Relaxed structures: Al0.125Ga0.875Sb/Al0.25Ga0.75Sb on InAs(001)

Each layer is strained to the substrate's lattice, and an alloy is one quasirandom cell.

A superlattice of the two layers (Al11Ga37Sb48), relaxed in r2SCAN:
96
Lattice="8.6069 0 0 0 8.6069 0 0 0 36.9162" pbc="T T T"
Ga 4.306 4.306 0.769
Ga 8.605 4.306 0.763
Ga 4.306 8.605 0.768
Al 8.604 8.604 0.768
Sb 2.16 0.001 2.312
Sb 2.152 4.303 2.304
Sb 6.456 4.31 2.303
Sb 6.448 8.598 2.311
Ga 2.156 2.155 3.848
Al 6.453 2.152 3.847
Ga 2.156 6.453 3.845
Ga 6.453 6.451 3.846
Sb 0.009 2.152 5.386
Sb 4.297 2.154 5.39
Sb 0.001 6.455 5.378
Sb 4.304 6.453 5.382
Ga 0.004 4.306 6.917
Ga 4.301 4.305 6.918
Ga 0.004 8.605 6.918
Ga 4.301 8.605 6.918
Sb 6.456 0 8.449
Sb 2.155 4.306 8.449
Sb 6.454 4.304 8.445
Sb 2.152 8.605 8.453
Ga 2.154 2.155 9.98
Ga 6.454 2.155 9.98
Ga 2.155 6.452 9.98
Ga 6.454 6.452 9.98
Sb 0.001 2.157 11.511
Sb 4.304 2.151 11.518
Sb 0.004 6.449 11.508
Sb 4.301 6.456 11.515
Ga 0.002 4.306 13.046
Ga 4.302 4.306 13.046
Al 0.002 8.604 13.054
Ga 4.301 8.604 13.052
Sb 2.161 0 14.603
Sb 2.154 4.303 14.588
Sb 6.453 4.31 14.577
Sb 6.447 8.598 14.591
Ga 2.158 2.158 16.134
Al 6.451 2.156 16.126
Ga 2.158 6.449 16.131
Ga 6.45 6.447 16.126
Sb 0.004 2.16 17.666
Sb 4.3 2.156 17.679
Sb 8.604 6.447 17.658
Sb 4.306 6.452 17.672
Ga 4.306 4.305 19.212
Ga 8.604 4.306 19.206
Ga 4.307 8.605 19.209
Al 8.605 8.606 19.206
Sb 2.15 4.306 20.74
Sb 2.158 8.604 20.745
Sb 6.448 0.001 20.758
Sb 6.455 4.303 20.751
Al 2.153 2.153 22.289
Ga 6.452 2.154 22.295
Al 2.154 6.454 22.291
Ga 6.452 6.453 22.292
Sb 4.309 2.154 23.839
Sb 8.599 2.152 23.836
Sb 4.313 6.453 23.836
Sb 8.596 6.456 23.832
Ga 4.311 4.306 25.371
Ga 8.599 4.306 25.37
Ga 4.311 8.605 25.371
Ga 8.599 8.605 25.371
Sb 6.455 0 26.913
Sb 2.154 4.31 26.894
Sb 6.453 4.303 26.909
Sb 2.151 8.6 26.897
Al 2.152 2.154 28.44
Ga 6.452 2.155 28.441
Ga 2.154 6.452 28.437
Ga 6.453 6.452 28.44
Sb 4.313 2.151 29.986
Sb 8.596 2.159 29.979
Sb 8.604 6.449 29.971
Sb 4.306 6.456 29.978
Ga 4.311 4.306 31.514
Ga 8.599 4.307 31.514
Ga 4.312 8.605 31.518
Al 8.6 8.606 31.519
Sb 2.154 4.303 33.038
Sb 2.159 0.001 33.051
Sb 6.453 4.306 33.061
Sb 6.447 8.604 33.074
Al 2.155 2.157 34.595
Ga 6.449 2.157 34.603
Ga 6.449 6.45 34.606
Al 2.156 6.451 34.591
Sb 8.6 2.159 36.139
Sb 8.604 6.448 36.135
Sb 4.305 6.452 36.148
Sb 4.309 2.155 36.152
